Relaxed structures from a DFT study of the reaction N-W(NtBu)2(NMe2)* + NH3 → N-W(NtBu)2(NH2)* + HNMe2 (co-reactant's ligand exchange; following N-H* + W(NtBu)2(NMe2)2 → N-W(NtBu)2(NMe2)* + HNMe2; the grafted W is bonded to one NH of the surface) on β-Si3N4(0001) with 6.0 NH2 and 6.0 NH per nm²

They can include metastable forms and reference structures, such as a clean host or a free molecule. Learned potentials proposed many of the starting structures, and made any amorphous part.

A slab (C10H71N73Si45W), relaxed in r2SCAN+rVV10 with the first 60 atoms held:
200
Lattice="13.1581 0 0 -6.5791 11.3953 0 0 0 27.5" pbc="T T F"
H 10.907 0.976 6
H 6.859 1.361 6
H 1.971 1.461 6
H 4.328 4.775 6
H 0.28 5.159 6
H 8.55 5.26 6
H -2.251 8.573 6
H 6.859 8.958 6
H 1.971 9.058 6
H 4.546 1.866 6.36
H -0.657 2.727 6.36
H 9.269 3.005 6.359
H -2.033 5.664 6.36
H 5.922 6.525 6.36
H 2.689 6.803 6.359
H 4.546 9.463 6.36
H -0.657 10.323 6.36
H -3.89 10.602 6.359
N 8.772 0 7.197
Si 10.487 0.212 7.197
Si 7.731 1.379 7.197
Si 1.52 2.207 7.197
N -0.203 2.392 7.197
N 4.609 2.426 7.197
N 8.752 2.779 7.197
N 2.193 3.798 7.197
Si 3.908 4.011 7.197
Si 1.152 5.177 7.197
Si 8.099 6.006 7.197
N -1.97 6.225 7.197
N 6.376 6.191 7.197
N 2.173 6.577 7.197
N -4.386 7.597 7.197
Si -2.672 7.809 7.197
Si 7.731 8.975 7.197
Si 1.52 9.804 7.197
N -0.203 9.989 7.197
N 4.609 10.023 7.197
N -4.406 10.375 7.197
N 4.386 0 8.649
N 10.985 1.02 8.649
N 1.97 1.372 8.649
N 6.783 1.406 8.649
Si 5.059 1.591 8.649
Si -1.152 2.42 8.649
Si 9.251 3.586 8.649
N -2.193 3.799 8.649
N 4.406 4.818 8.649
N 0.203 5.205 8.649
N 8.549 5.171 8.649
Si -1.52 5.389 8.649
Si 5.427 6.218 8.649
Si 2.672 7.384 8.649
N 4.386 7.597 8.649
N -2.173 8.617 8.649
N 1.97 8.969 8.649
N 6.782 9.003 8.649
Si 5.059 9.188 8.649
Si -1.152 10.017 8.649
Si -3.908 11.183 8.649
N 8.773 0.003 10.129
Si 10.496 0.202 10.111
Si 7.738 1.39 10.102
Si 1.505 2.208 10.102
N -0.22 2.391 10.097
N 4.617 2.411 10.097
N 8.76 2.792 10.092
N 2.193 3.798 10.131
Si 3.914 3.997 10.102
Si 1.16 5.189 10.102
Si 8.084 6.007 10.097
N -1.961 6.212 10.095
N 6.36 6.187 10.093
N 2.181 6.59 10.095
N -4.386 7.596 10.127
Si -2.666 7.796 10.1
Si 7.739 8.987 10.099
Si 1.51 9.807 10.102
N -0.217 9.991 10.094
N 4.617 10.01 10.094
N -4.397 10.39 10.095
Si 9.25 3.603 11.547
N 6.795 9.013 11.547
N 10.995 0.996 11.573
N 1.95 1.378 11.559
N 6.796 1.425 11.56
Si 5.076 1.587 11.561
Si -1.165 2.403 11.56
N -2.19 3.799 11.65
N 4.414 4.796 11.558
N 0.218 5.218 11.558
N 8.535 5.176 11.55
Si -1.501 5.385 11.555
Si 5.414 6.206 11.552
Si 2.666 7.403 11.557
N 4.385 7.593 11.642
N -2.171 8.601 11.553
N 1.952 8.974 11.554
Si 5.074 9.181 11.554
Si -1.163 10.003 11.552
Si -3.913 11.2 11.557
N 4.387 -0.001 11.657
N -0.159 2.436 12.947
N 4.557 2.445 12.95
N 8.763 2.721 12.925
N 6.422 6.221 12.931
N -2.016 6.252 12.937
N 2.169 6.534 12.941
N -0.151 9.996 12.93
N 4.57 10.037 12.935
N -4.413 10.326 12.939
Si 7.739 1.353 13.016
Si 1.536 2.214 13.022
Si 3.9 4.028 13.024
Si 1.148 5.168 13.021
Si 8.116 6.02 13.002
Si -2.68 7.825 13.016
Si 7.716 8.963 13.011
Si 1.549 9.799 13.026
Si 10.487 0.211 13.053
N 2.194 3.802 13.186
N -4.383 7.603 13.172
N 2.197 11.388 13.162
H 4.083 1.817 13.601
H 9.532 2.67 13.59
H -0.476 3.147 13.608
H -2.416 5.62 13.628
H 2.913 6.512 13.637
H 6.085 6.908 13.607
H -3.664 10.289 13.629
H 4.218 9.406 13.653
H -0.559 10.568 13.661
N 2.102 1.377 14.428
H 11.917 1.39 14.365
N 4.339 4.932 14.429
N 0.143 5.097 14.432
N 8.643 5.17 14.422
N -2.233 8.713 14.436
N 6.726 8.856 14.415
N 10.975 1.011 14.492
N 6.854 1.419 14.498
H 5.965 1.896 14.527
H 8.211 4.259 14.514
N 2.099 9.013 14.451
H 1.772 0.43 14.553
H 5.318 5.141 14.56
H -0.506 5.86 14.564
H -1.244 8.821 14.616
H 1.782 8.083 14.676
H 6.1 9.613 14.662
H 6.911 0.632 15.126
H 7.235 8.541 15.228
H 2.009 1.908 15.284
H 3.914 4.604 15.286
H 0.651 4.901 15.284
H 8.494 5.709 15.267
H -2.717 8.412 15.271
H 2.179 9.614 15.264
H 8.391 2.316 15.581
H 9.693 3.345 15.671
N 9.224 2.568 16.126
W 10.63 0.705 16.462
H 0.458 0.169 16.577
H 5.316 8.404 16.592
H 0.041 10.369 16.609
N 5.224 10.511 16.76
H 7.223 9.841 16.92
H 8.906 2.894 17.03
H 0.539 3.207 16.952
H 3.719 9.07 16.951
N 2.533 11.332 17.037
H -1.672 4.454 17.086
C 4.782 9.187 17.148
C 6.61 10.727 17.128
H 1.048 9.102 17.32
H 6.895 1.412 17.423
N 11.528 1.824 17.498
C 0.531 10.04 17.53
C 0.436 2.956 18.011
C 1.522 11.098 18.035
C -1.75 4.159 18.135
H 0.965 2.019 18.195
H 4.96 9.011 18.221
H 6.703 10.949 18.204
C 7.342 1.005 18.333
H -0.243 9.847 18.278
C -1.053 2.807 18.359
H 10.352 4.094 18.406
H 0.901 3.743 18.61
H 8.028 1.746 18.752
H -1.291 4.936 18.752
H 6.546 0.83 19.06
H 2.689 9.652 19.159
C 2.178 10.6 19.331
H 2.917 11.328 19.672
C -1.207 2.383 19.823
H -0.725 1.417 19.986
H 10.893 2.281 20.073
H 1.432 10.457 20.117
H -0.758 3.118 20.495

A slab (C10H71N73Si45W), relaxed in r2SCAN+rVV10 with the first 60 atoms held:
200
Lattice="13.1581 0 0 -6.5791 11.3953 0 0 0 27.5" pbc="T T F"
H 10.907 0.976 6
H 6.859 1.361 6
H 1.971 1.461 6
H 4.328 4.775 6
H 0.28 5.159 6
H 8.55 5.26 6
H -2.251 8.573 6
H 6.859 8.958 6
H 1.971 9.058 6
H 4.546 1.866 6.36
H -0.657 2.727 6.36
H 9.268 3.005 6.359
H -2.033 5.664 6.36
H 5.922 6.525 6.36
H 2.69 6.803 6.359
H 4.546 9.463 6.36
H -0.657 10.323 6.36
H -3.89 10.602 6.359
N 8.772 0 7.197
Si 10.487 0.212 7.197
Si 7.731 1.378 7.197
Si 1.52 2.207 7.197
N -0.203 2.392 7.197
N 4.609 2.426 7.197
N 8.752 2.779 7.197
N 2.193 3.798 7.197
Si 3.908 4.011 7.197
Si 1.152 5.177 7.197
Si 8.099 6.006 7.197
N -1.97 6.225 7.197
N 6.376 6.19 7.197
N 2.173 6.577 7.197
N -4.386 7.597 7.197
Si -2.672 7.809 7.197
Si 7.731 8.975 7.197
Si 1.52 9.804 7.197
N -0.203 9.989 7.197
N 4.609 10.023 7.197
N -4.406 10.375 7.197
N 4.386 0 8.649
N 10.985 1.02 8.649
N 1.97 1.372 8.649
N 6.782 1.406 8.649
Si 5.059 1.591 8.649
Si -1.152 2.42 8.649
Si 9.251 3.586 8.649
N -2.193 3.798 8.649
N 4.406 4.818 8.649
N 0.203 5.205 8.649
N 8.549 5.171 8.649
Si -1.52 5.39 8.649
Si 5.427 6.218 8.649
Si 2.672 7.384 8.649
N 4.386 7.597 8.649
N -2.173 8.617 8.649
N 1.97 8.969 8.649
N 6.782 9.003 8.649
Si 5.059 9.188 8.649
Si -1.152 10.017 8.649
Si -3.908 11.183 8.649
N 8.774 0 10.127
Si 10.495 0.201 10.104
Si 7.739 1.389 10.099
Si 1.505 2.207 10.103
N -0.22 2.393 10.096
N 4.613 2.411 10.095
N 8.761 2.791 10.095
N 2.192 3.797 10.132
Si 3.913 3.999 10.106
Si 1.16 5.19 10.102
Si 8.084 6.007 10.101
N -1.961 6.213 10.094
N 6.36 6.187 10.094
N 2.184 6.589 10.096
N -4.386 7.597 10.129
Si -2.666 7.798 10.102
Si 7.739 8.987 10.1
Si 1.507 9.804 10.104
N -0.219 9.989 10.095
N 4.619 10.011 10.095
N -4.399 10.389 10.095
N 6.792 1.421 11.55
N 10.995 1.001 11.563
N 1.94 1.371 11.564
Si 5.072 1.586 11.556
Si -1.169 2.414 11.553
Si 9.247 3.605 11.553
N -2.194 3.805 11.644
N 4.411 4.796 11.563
N 0.219 5.225 11.558
N 8.53 5.175 11.556
Si -1.501 5.391 11.555
Si 5.416 6.201 11.555
Si 2.672 7.401 11.558
N 4.39 7.594 11.641
N -2.169 8.599 11.557
N 1.949 8.969 11.557
N 6.797 9.016 11.553
Si 5.077 9.18 11.554
Si -1.164 10.004 11.557
Si -3.914 11.196 11.557
N -2.195 11.393 11.648
N 4.553 2.444 12.936
N -0.172 2.461 12.948
N 8.757 2.721 12.932
N 6.423 6.223 12.935
N -2.017 6.251 12.94
N 2.188 6.53 12.944
N -0.162 10.01 12.94
N 4.559 10.038 12.933
N -4.403 10.319 12.941
Si 10.463 0.207 13.019
Si 7.723 1.36 13.008
Si 1.528 2.217 13.019
Si 3.901 4.024 13.036
Si 1.158 5.173 13.017
Si 8.116 6.006 13.019
Si -2.681 7.824 13.021
Si 7.723 8.956 13.015
Si 1.534 9.8 13.022
N 2.185 11.391 13.15
N 2.19 3.798 13.18
N -4.384 7.594 13.182
H 4.2 1.812 13.649
H 9.479 2.721 13.648
H -0.461 3.214 13.576
H -2.439 5.616 13.618
H 2.933 6.489 13.64
H 6.083 6.903 13.615
H 4.176 9.405 13.634
H -3.644 10.263 13.62
H -0.501 10.681 13.63
H 11.883 1.5 14.236
N 10.995 1.027 14.446
N 6.752 1.302 14.436
N 0.151 5.12 14.425
N 8.678 5.173 14.429
N -2.245 8.725 14.432
N 6.73 8.872 14.424
H 1.695 0.389 14.461
N 2.004 1.356 14.454
N 4.353 4.901 14.45
H 5.334 5.147 14.487
H -0.513 5.878 14.517
N 2.097 9.016 14.453
H 6.148 2.093 14.616
H 8.334 4.237 14.589
H 1.782 8.077 14.649
H -1.265 8.927 14.575
H 6.104 9.635 14.643
H 7.345 1.101 15.234
H 7.235 8.57 15.246
H 1.638 1.829 15.275
H 4.111 4.383 15.293
H 0.683 5.004 15.278
H 8.645 5.721 15.277
H -2.684 8.405 15.284
H 2.048 9.616 15.27
H 3.677 1.813 15.927
H -1.712 4.506 16.23
W 10.807 0.679 16.371
H -0.1 11.147 16.521
N 4.108 2.406 16.635
H 0.56 3.406 16.703
H 5.304 8.42 16.705
N 9.13 0.313 16.853
H 4.953 1.935 16.939
H 3.699 9.134 16.863
N 5.278 10.518 16.945
H 7.229 2.238 17.004
H 7.279 9.853 17.017
H 0.487 0.205 17.176
N 11.533 2.05 17.192
C 4.726 9.2 17.216
C -1.939 4.436 17.295
H 3.48 2.408 17.432
H 10.139 4.328 17.409
H 0.694 9.85 17.423
C 6.638 10.635 17.442
C 0.342 10.883 17.483
C 0.295 3.375 17.762
H -1.624 5.359 17.79
C 8.087 0.417 17.852
C -1.226 3.225 17.909
C 7.61 1.87 17.959
H 0.802 2.524 18.222
H 8.445 2.51 18.249
H 0.649 4.29 18.242
H -0.438 10.932 18.247
H 4.746 8.986 18.295
H 6.667 10.529 18.536
H 6.821 1.966 18.71
H 2.443 10.344 19.144
C 2.084 11.373 19.205
C -1.593 3.087 19.39
H 9.502 0.619 19.48
H 10.484 2.991 19.504
H -1.122 2.198 19.815
H 7.902 0.036 19.988
H -1.261 3.962 19.953

A slab (C10H68N72Si45W), relaxed in r2SCAN+rVV10 with the first 60 atoms held:
196
Lattice="13.1581 0 0 -6.5791 11.3953 0 0 0 27.5" pbc="T T F"
H 10.907 0.976 6
H 6.859 1.361 6
H 1.971 1.461 6
H 4.328 4.775 6
H 0.28 5.159 6
H 8.55 5.26 6
H -2.251 8.573 6
H 6.859 8.958 6
H 1.971 9.058 6
H 4.546 1.866 6.36
H -0.657 2.727 6.36
H 9.269 3.005 6.359
H -2.033 5.664 6.36
H 5.922 6.525 6.36
H 2.689 6.803 6.359
H 4.546 9.463 6.36
H -0.657 10.323 6.36
H -3.89 10.602 6.359
N 8.772 0 7.197
Si 10.487 0.212 7.197
Si 7.731 1.379 7.197
Si 1.52 2.207 7.197
N -0.203 2.392 7.197
N 4.609 2.426 7.197
N 8.752 2.779 7.197
N 2.193 3.798 7.197
Si 3.908 4.011 7.197
Si 1.152 5.177 7.197
Si 8.099 6.006 7.197
N -1.97 6.225 7.197
N 6.376 6.191 7.197
N 2.173 6.577 7.197
N -4.386 7.597 7.197
Si -2.672 7.809 7.197
Si 7.731 8.975 7.197
Si 1.52 9.804 7.197
N -0.203 9.989 7.197
N 4.609 10.023 7.197
N -4.406 10.375 7.197
N 4.386 0 8.649
N 10.985 1.02 8.649
N 1.97 1.372 8.649
N 6.783 1.406 8.649
Si 5.059 1.591 8.649
Si -1.152 2.42 8.649
Si 9.251 3.586 8.649
N -2.193 3.799 8.649
N 4.406 4.818 8.649
N 0.203 5.205 8.649
N 8.549 5.171 8.649
Si -1.52 5.389 8.649
Si 5.427 6.218 8.649
Si 2.672 7.384 8.649
N 4.386 7.597 8.649
N -2.173 8.617 8.649
N 1.97 8.969 8.649
N 6.782 9.003 8.649
Si 5.059 9.188 8.649
Si -1.152 10.017 8.649
Si -3.908 11.183 8.649
N 8.775 0 10.124
Si 10.495 0.2 10.104
Si 7.74 1.388 10.098
Si 1.505 2.207 10.104
N -0.22 2.393 10.097
N 4.614 2.412 10.095
N 8.762 2.791 10.095
N 2.192 3.797 10.132
Si 3.913 3.998 10.102
Si 1.16 5.189 10.101
Si 8.085 6.006 10.101
N -1.961 6.213 10.094
N 6.36 6.187 10.094
N 2.183 6.588 10.094
N -4.386 7.596 10.129
Si -2.666 7.798 10.102
Si 7.739 8.987 10.1
Si 1.506 9.805 10.102
N -0.22 9.989 10.095
N 4.619 10.01 10.095
N -4.399 10.391 10.096
N 6.793 1.419 11.548
N 10.997 0.999 11.564
N 1.942 1.376 11.564
Si 5.075 1.587 11.557
Si -1.165 2.411 11.557
Si 9.248 3.602 11.554
N -2.192 3.802 11.649
N 4.409 4.798 11.558
N 0.218 5.221 11.557
N 8.532 5.174 11.555
Si -1.502 5.389 11.555
Si 5.416 6.202 11.555
Si 2.67 7.401 11.554
N 4.389 7.593 11.644
N -2.171 8.6 11.556
N 1.95 8.969 11.552
N 6.797 9.012 11.553
Si 5.077 9.179 11.554
Si -1.165 10.005 11.558
Si -3.915 11.199 11.56
N 4.384 0 11.652
N 4.566 2.452 12.941
N 8.755 2.72 12.932
N 6.421 6.211 12.938
N -2.018 6.251 12.937
N 2.178 6.534 12.94
N -0.161 10.004 12.941
N 4.566 10.038 12.935
N -4.411 10.322 12.94
Si 10.464 0.206 13.019
Si 7.725 1.355 13.005
Si 1.534 2.213 13.027
N -0.167 2.447 12.953
Si 3.899 4.024 13.023
Si 1.153 5.173 13.016
Si 8.115 6.005 13.018
Si -2.683 7.825 13.02
Si 7.721 8.957 13.016
Si 1.535 9.797 13.019
N 2.187 11.386 13.141
N 2.192 3.802 13.187
N 8.772 7.594 13.181
H 4.175 1.819 13.636
H 9.478 2.717 13.647
H -0.46 3.195 13.586
H -2.439 5.617 13.615
H 2.925 6.506 13.632
H 6.078 6.887 13.62
H 4.178 9.406 13.634
H -3.66 10.283 13.629
H -0.494 10.68 13.628
H 11.865 1.501 14.269
N 6.753 1.275 14.427
N 2.079 1.376 14.438
N 4.34 4.922 14.434
N 0.143 5.117 14.421
N 8.68 5.174 14.427
N -2.245 8.72 14.433
N 6.73 8.87 14.428
N 2.104 9.014 14.448
N 10.973 1.026 14.455
H -0.521 5.873 14.521
H 1.753 0.428 14.567
H 6.12 2.041 14.607
H 8.347 4.236 14.595
H 5.321 5.121 14.567
H -1.267 8.928 14.575
H 6.107 9.636 14.643
H 1.768 8.085 14.655
H 7.331 1.065 15.233
H 7.242 8.579 15.249
H 1.999 1.911 15.292
H 3.912 4.589 15.287
H 0.652 4.967 15.282
H 8.675 5.724 15.274
H -2.684 8.403 15.286
H 2.073 9.622 15.259
H -1.889 4.503 16.193
W 10.742 0.673 16.376
H -0.106 10.926 16.412
N 9.077 0.213 16.815
H 5.415 8.469 16.754
H 0.373 3.492 16.856
H 3.773 9.101 16.887
H 6.991 1.995 17.036
H 7.317 10.02 16.978
N 5.278 10.564 16.962
H 0.421 0.352 17.186
N 11.367 2.078 17.224
C -2.194 4.449 17.239
C 4.791 9.224 17.248
H 9.883 4.299 17.272
H 0.729 9.632 17.286
C 0.326 10.644 17.373
C 6.639 10.751 17.437
H -1.955 5.396 17.732
C 8.012 0.223 17.8
C -1.485 3.282 17.938
C 0.035 3.489 17.894
C 7.446 1.639 17.961
H -0.473 10.63 18.118
H 8.249 2.327 18.232
H 4.813 9.026 18.33
H 0.544 2.679 18.42
H 0.311 4.436 18.364
H 6.696 10.622 18.527
H 6.685 1.659 18.745
H 2.453 10.163 19.042
C 2.018 11.158 19.143
H 10.127 3.034 19.436
C 11.208 3.17 19.392
H 9.381 0.451 19.465
H 11.682 2.313 19.875
H 1.241 11.123 19.911
H -1.69 4.072 19.951

A slab (C8H64N72Si45W), relaxed in r2SCAN+rVV10 with the first 60 atoms held:
190
Lattice="13.1581 0 0 -6.5791 11.3953 0 0 0 27.5" pbc="T T F"
H 10.907 0.976 6
H 6.859 1.361 6
H 1.971 1.461 6
H 4.328 4.775 6
H 0.28 5.159 6
H 8.55 5.26 6
H -2.251 8.573 6
H 6.859 8.958 6
H 1.971 9.058 6
H 4.546 1.866 6.36
H -0.657 2.727 6.36
H 9.269 3.005 6.359
H -2.033 5.664 6.36
H 5.922 6.525 6.36
H 2.689 6.803 6.359
H 4.546 9.463 6.36
H -0.657 10.323 6.36
H -3.89 10.602 6.359
N 8.772 0 7.197
Si 10.487 0.212 7.197
Si 7.731 1.379 7.197
Si 1.52 2.207 7.197
N -0.203 2.392 7.197
N 4.609 2.426 7.197
N 8.752 2.779 7.197
N 2.193 3.798 7.197
Si 3.908 4.011 7.197
Si 1.152 5.177 7.197
Si 8.099 6.006 7.197
N -1.97 6.225 7.197
N 6.376 6.191 7.197
N 2.173 6.577 7.197
N -4.386 7.597 7.197
Si -2.672 7.809 7.197
Si 7.731 8.975 7.197
Si 1.52 9.804 7.197
N -0.203 9.989 7.197
N 4.609 10.023 7.197
N -4.406 10.375 7.197
N 4.386 0 8.649
N 10.985 1.02 8.649
N 1.97 1.372 8.649
N 6.783 1.406 8.649
Si 5.059 1.591 8.649
Si -1.152 2.42 8.649
Si 9.251 3.586 8.649
N -2.193 3.799 8.649
N 4.406 4.818 8.649
N 0.203 5.205 8.649
N 8.549 5.171 8.649
Si -1.52 5.389 8.649
Si 5.427 6.218 8.649
Si 2.672 7.384 8.649
N 4.386 7.597 8.649
N -2.173 8.617 8.649
N 1.97 8.969 8.649
N 6.782 9.003 8.649
Si 5.059 9.188 8.649
Si -1.152 10.017 8.649
Si -3.908 11.183 8.649
N 8.774 0 10.125
Si 10.495 0.2 10.102
Si 7.739 1.388 10.098
Si 1.505 2.207 10.104
N -0.22 2.393 10.096
N 4.613 2.412 10.095
N 8.762 2.791 10.094
N 2.192 3.797 10.133
Si 3.913 3.998 10.102
Si 1.16 5.189 10.101
Si 8.085 6.006 10.101
N -1.961 6.213 10.094
N 6.36 6.187 10.095
N 2.183 6.588 10.094
N -4.386 7.596 10.129
Si -2.666 7.798 10.102
Si 7.739 8.987 10.101
Si 1.506 9.804 10.102
N -0.22 9.989 10.096
N 4.619 10.01 10.095
N -4.399 10.39 10.096
N 6.792 1.42 11.547
N 10.995 1.002 11.56
N 1.942 1.375 11.564
Si 5.073 1.587 11.557
Si -1.165 2.412 11.555
Si 9.248 3.603 11.553
N -2.192 3.802 11.648
N 4.409 4.798 11.558
N 0.218 5.22 11.557
N 8.532 5.174 11.555
Si -1.502 5.389 11.554
Si 5.416 6.202 11.557
Si 2.67 7.401 11.554
N 4.389 7.594 11.645
N -2.171 8.599 11.557
N 1.95 8.969 11.553
N 6.797 9.011 11.555
Si 5.078 9.18 11.554
Si -1.164 10.004 11.559
Si -3.915 11.198 11.56
N 4.384 0 11.652
N 4.564 2.452 12.94
N 8.755 2.72 12.931
N 6.421 6.21 12.94
N -2.017 6.251 12.938
N 2.177 6.533 12.941
N -0.162 10.003 12.942
N 4.565 10.043 12.933
N -4.41 10.319 12.94
Si 10.459 0.208 13.011
Si 7.723 1.356 13.005
Si 1.534 2.212 13.027
N -0.168 2.446 12.952
Si 3.897 4.023 13.023
Si 1.152 5.173 13.016
Si 8.116 6.004 13.019
Si -2.682 7.824 13.021
Si 7.721 8.955 13.02
Si 1.535 9.796 13.02
N 2.184 11.387 13.139
N 2.19 3.802 13.187
N 8.773 7.592 13.181
H 4.174 1.819 13.637
H 9.476 2.719 13.647
H -0.461 3.194 13.584
H -2.437 5.617 13.616
H 2.926 6.502 13.632
H 6.081 6.888 13.622
H 4.179 9.411 13.633
H -3.658 10.282 13.628
H -0.494 10.68 13.629
H 11.861 1.499 14.271
N 10.964 1.032 14.45
N 6.754 1.28 14.428
N 2.078 1.374 14.437
N 4.336 4.922 14.435
N 0.142 5.114 14.422
N 8.681 5.172 14.427
N -2.244 8.72 14.433
N 6.732 8.868 14.433
N 2.11 9.014 14.449
H -0.521 5.871 14.525
H 1.752 0.425 14.554
H 6.119 2.046 14.605
H 8.345 4.234 14.592
H 5.317 5.12 14.569
H -1.266 8.927 14.575
H 6.106 9.632 14.646
H 1.777 8.083 14.652
H 7.337 1.079 15.233
H 1.967 1.902 15.292
H 3.907 4.585 15.286
H 0.653 4.962 15.281
H 8.665 5.721 15.275
H -2.683 8.4 15.286
H 7.244 8.594 15.261
H 2.08 9.617 15.264
H -1.838 4.41 16.228
W 10.74 0.624 16.352
H -0.128 10.953 16.388
N 9.055 0.24 16.787
H 0.437 3.412 16.798
H 4.814 9.498 16.869
N 5.194 10.433 16.853
H 6.977 2.017 17.053
N 11.457 1.968 17.221
H 0.711 9.647 17.241
H 6.126 10.458 17.236
H 9.966 4.18 17.343
C -2.113 4.337 17.282
C 0.309 10.658 17.343
C 7.998 0.229 17.78
C 0.139 3.377 17.848
H -1.865 5.277 17.782
C -1.377 3.165 17.942
C 7.433 1.641 17.97
H -0.487 10.634 18.092
H 8.236 2.324 18.255
H 0.669 2.551 18.328
H 0.432 4.31 18.335
H 6.673 1.646 18.755
H 2.453 10.147 18.982
C 2.012 11.137 19.108
H 9.375 0.424 19.442
C 11.36 3.029 19.408
H 10.28 2.889 19.479
H 11.849 2.166 19.865
H 1.24 11.081 19.88
H -1.526 3.924 19.972

A slab (C8H64N72Si45W), relaxed in r2SCAN+rVV10 with the first 60 atoms held:
190
Lattice="13.1581 0 0 -6.5791 11.3953 0 0 0 27.5" pbc="T T F"
H 10.907 0.976 6
H 6.859 1.361 6
H 1.971 1.461 6
H 4.328 4.775 6
H 0.28 5.159 6
H 8.55 5.26 6
H -2.251 8.573 6
H 6.859 8.958 6
H 1.971 9.058 6
H 4.546 1.866 6.36
H -0.657 2.727 6.36
H 9.269 3.005 6.359
H -2.033 5.664 6.36
H 5.922 6.525 6.36
H 2.689 6.803 6.359
H 4.546 9.463 6.36
H -0.657 10.323 6.36
H -3.89 10.602 6.359
N 8.772 0 7.197
Si 10.487 0.212 7.197
Si 7.731 1.379 7.197
Si 1.52 2.207 7.197
N -0.203 2.392 7.197
N 4.609 2.426 7.197
N 8.752 2.779 7.197
N 2.193 3.798 7.197
Si 3.908 4.011 7.197
Si 1.152 5.177 7.197
Si 8.099 6.006 7.197
N -1.97 6.225 7.197
N 6.376 6.191 7.197
N 2.173 6.577 7.197
N -4.386 7.597 7.197
Si -2.672 7.809 7.197
Si 7.731 8.975 7.197
Si 1.52 9.804 7.197
N -0.203 9.989 7.197
N 4.609 10.023 7.197
N -4.406 10.375 7.197
N 4.386 0 8.649
N 10.985 1.02 8.649
N 1.97 1.372 8.649
N 6.783 1.406 8.649
Si 5.059 1.591 8.649
Si -1.152 2.42 8.649
Si 9.251 3.586 8.649
N -2.193 3.799 8.649
N 4.406 4.818 8.649
N 0.203 5.205 8.649
N 8.549 5.171 8.649
Si -1.52 5.389 8.649
Si 5.427 6.218 8.649
Si 2.672 7.384 8.649
N 4.386 7.597 8.649
N -2.173 8.617 8.649
N 1.97 8.969 8.649
N 6.782 9.003 8.649
Si 5.059 9.188 8.649
Si -1.152 10.017 8.649
Si -3.908 11.183 8.649
N 8.774 -0.001 10.128
Si 10.495 0.201 10.102
Si 7.739 1.389 10.097
Si 1.506 2.208 10.102
N -0.219 2.394 10.096
N 4.614 2.413 10.093
N 8.762 2.791 10.095
N 2.192 3.798 10.133
Si 3.913 3.999 10.102
Si 1.159 5.189 10.102
Si 8.085 6.005 10.102
N -1.961 6.212 10.094
N 6.36 6.188 10.095
N 2.183 6.589 10.095
N -4.386 7.596 10.13
Si -2.666 7.797 10.102
Si 7.738 8.986 10.102
Si 1.506 9.804 10.103
N -0.219 9.987 10.095
N 4.618 10.01 10.096
N -4.4 10.389 10.094
N 6.792 1.419 11.544
N 4.383 0 11.647
N 10.994 1.003 11.558
N 1.946 1.375 11.558
Si 5.073 1.586 11.554
Si -1.163 2.412 11.556
Si 9.247 3.6 11.556
N 4.41 4.8 11.558
N 0.218 5.222 11.559
N 8.532 5.173 11.557
Si -1.504 5.389 11.556
Si 5.417 6.204 11.556
Si 2.671 7.4 11.556
N 4.389 7.595 11.648
N -2.17 8.599 11.556
N 1.952 8.969 11.557
N 6.795 9.013 11.556
Si 5.076 9.183 11.558
Si -1.166 10.005 11.556
Si -3.915 11.197 11.557
N -2.192 3.801 11.651
N -0.158 2.443 12.948
N 4.563 2.45 12.937
N 8.75 2.718 12.934
N 6.421 6.21 12.939
N -2.021 6.251 12.938
N 2.181 6.532 12.944
N -0.163 10.011 12.937
N 4.561 10.049 12.936
N -4.408 10.317 12.936
Si 10.461 0.219 13.015
Si 7.717 1.355 13.005
Si 1.542 2.211 13.022
Si 3.901 4.023 13.023
Si 1.152 5.171 13.019
Si 8.116 6.003 13.021
Si -2.685 7.825 13.02
Si 7.72 8.956 13.021
Si 1.532 9.801 13.018
N 2.194 3.803 13.187
N 8.77 7.592 13.184
N 2.187 11.389 13.155
H 4.155 1.817 13.624
H 9.473 2.712 13.649
H -0.461 3.176 13.594
H -2.442 5.617 13.616
H 2.935 6.491 13.629
H 6.081 6.888 13.622
H 4.186 9.423 13.647
H -3.656 10.279 13.623
H -0.491 10.697 13.619
H 11.917 1.447 14.264
N 10.982 1.061 14.437
N 6.733 1.252 14.413
N 2.105 1.364 14.416
N 4.344 4.917 14.437
N 0.142 5.118 14.425
N 8.677 5.17 14.431
N -2.246 8.725 14.428
N 6.729 8.872 14.433
H 1.776 0.416 14.535
H -0.535 5.865 14.512
N 2.069 9.002 14.462
H 6.076 2 14.58
H 8.343 4.23 14.589
H 5.326 5.112 14.566
H 1.732 8.059 14.6
H -1.27 8.945 14.562
H 6.064 9.607 14.631
H 7.316 1.07 15.224
H 2.019 1.886 15.276
H 3.926 4.566 15.288
H 0.655 4.992 15.287
H 8.638 5.717 15.28
H -2.679 8.409 15.284
H 7.229 8.595 15.266
H 1.884 9.575 15.28
W 10.696 0.658 16.336
H 0.663 3.163 16.391
H 7.069 2.764 16.538
H 3.986 9.414 16.631
N 4.614 10.199 16.719
H 6.325 0.287 16.824
N 8.993 0.853 16.829
H -1.558 4.286 16.886
H 5.514 9.912 17.069
N 11.83 1.668 17.212
C 0.738 2.879 17.442
H 1.32 1.957 17.514
C 7.542 2.696 17.518
H 8.396 3.376 17.53
C 6.83 0.289 17.791
C 8.014 1.266 17.815
C -1.463 3.972 17.928
C -0.669 2.663 18.011
H 1.261 3.666 17.991
H 0.604 10.672 17.996
H 6.822 3.024 18.272
H 10.694 3.833 18.34
H -0.961 4.762 18.493
H 6.1 0.56 18.557
C 8.652 1.234 19.209
H 9.48 1.941 19.254
H 9.041 0.237 19.423
H -0.036 1.232 19.507
C -0.57 2.182 19.462
H 11.596 2.037 19.889
H 7.921 1.499 19.977
H -0.032 2.913 20.069
